Relaxed crystal structures

PrNiGa (Pnma), relaxed in r2SCAN:
{"group": "Pnma", "cell": {"a": 7.434, "b": 4.567, "c": 6.802}, "sites": [["Pr", "4c", 0.0328, 0.25, 0.1818], ["Ni", "4c", 0.3513, 0.25, 0.9229], ["Ga", "4c", 0.1828, 0.25, 0.6094]]}

CeNiGa (P-62m), relaxed in r2SCAN:
{"group": "P-62m", "cell": {"a": 6.858, "c": 3.964}, "sites": [["Ce", "3g", 0.5777, 0, 0.5], ["Ga", "3f", 0.2347, 0, 0], ["Ni", "2c", "1/3", "2/3", 0], ["Ni", "1b", 0, 0, 0.5]]}

NiGa2 (Fm-3m), relaxed in r2SCAN:
{"group": "Fm-3m", "cell": {"a": 5.626}, "sites": [["Ni", "4a", 0, 0, 0], ["Ga", "8c", 0.25, 0.25, 0.25]]}

Ni3Pt2Ga10 (R-3m), relaxed in r2SCAN:
{"group": "R-3m", "cell": {"a": 4.035, "c": 50.593}, "sites": [["Ni", "3a", 0, 0, 0], ["Ni", "6c", 0, 0, 0.3965], ["Pt", "6c", 0, 0, 0.2025], ["Ga", "6c", 0, 0, 0.0482], ["Ga", "6c", 0, 0, 0.1512], ["Ga", "6c", 0, 0, 0.2548], ["Ga", "6c", 0, 0, 0.3487], ["Ga", "6c", 0, 0, 0.4437]]}

Ni3Pd2Ga10 (R-3m), relaxed in r2SCAN:
{"group": "R-3m", "cell": {"a": 4.017, "c": 50.846}, "sites": [["Ni", "3a", 0, 0, 0], ["Ni", "6c", 0, 0, 0.3966], ["Pd", "6c", 0, 0, 0.2027], ["Ga", "6c", 0, 0, 0.0479], ["Ga", "6c", 0, 0, 0.1514], ["Ga", "6c", 0, 0, 0.2546], ["Ga", "6c", 0, 0, 0.3489], ["Ga", "6c", 0, 0, 0.4436]]}

Ni3Pt2In2Ga8 (R-3m), relaxed in r2SCAN:
{"group": "R-3m", "cell": {"a": 4.076, "c": 52.526}, "sites": [["Ni", "3a", 0, 0, 0], ["Ni", "6c", 0, 0, 0.3936], ["Pt", "6c", 0, 0, 0.2092], ["Ga", "6c", 0, 0, 0.0464], ["In", "6c", 0, 0, 0.1493], ["Ga", "6c", 0, 0, 0.2586], ["Ga", "6c", 0, 0, 0.3476], ["Ga", "6c", 0, 0, 0.439]]}

Ni2PtIn2Ga4 (P-3m1), relaxed in r2SCAN:
{"group": "P-3m1", "cell": {"a": 4.126, "c": 20.869}, "sites": [["Ga", "2d", "1/3", "2/3", 0.0327], ["Ni", "2d", "2/3", "1/3", 0.082], ["Ga", "2c", 0, 0, 0.1148], ["Ni", "2d", "1/3", "2/3", 0.1483], ["Ga", "2d", "2/3", "1/3", 0.1955], ["Ga", "2d", "1/3", "2/3", 0.2651], ["Pt", "2d", "2/3", "1/3", 0.3152], ["In", "2c", 0, 0, 0.3719], ["In", "2d", "2/3", "1/3", 0.4595]]}

Ni3Pt2Ga10 (I4/mmm), relaxed in r2SCAN:
{"group": "I4/mmm", "cell": {"a": 4.05, "c": 29.023}, "sites": [["Ni", "2a", 0, 0, 0], ["Ni", "4e", 0, 0, 0.0909], ["Pt", "4e", 0, 0, 0.304], ["Ga", "8g", 0, 0.5, 0.0471], ["Ga", "8g", 0, 0.5, 0.141], ["Ga", "4d", 0, 0.5, 0.25]]}

Ni3Pt2Ga10 (P4/mbm), relaxed in r2SCAN:
{"group": "P4/mbm", "cell": {"a": 5.743, "c": 14.247}, "sites": [["Ni", "2d", 0, 0.5, 0], ["Ni", "4f", 0, 0.5, 0.184], ["Pt", "4e", 0, 0, 0.3974], ["Ga", "8k", 0.2501, 0.7501, 0.0956], ["Ga", "8k", 0.2494, 0.7494, 0.2859], ["Ga", "4h", 0.1593, 0.6593, 0.5]]}
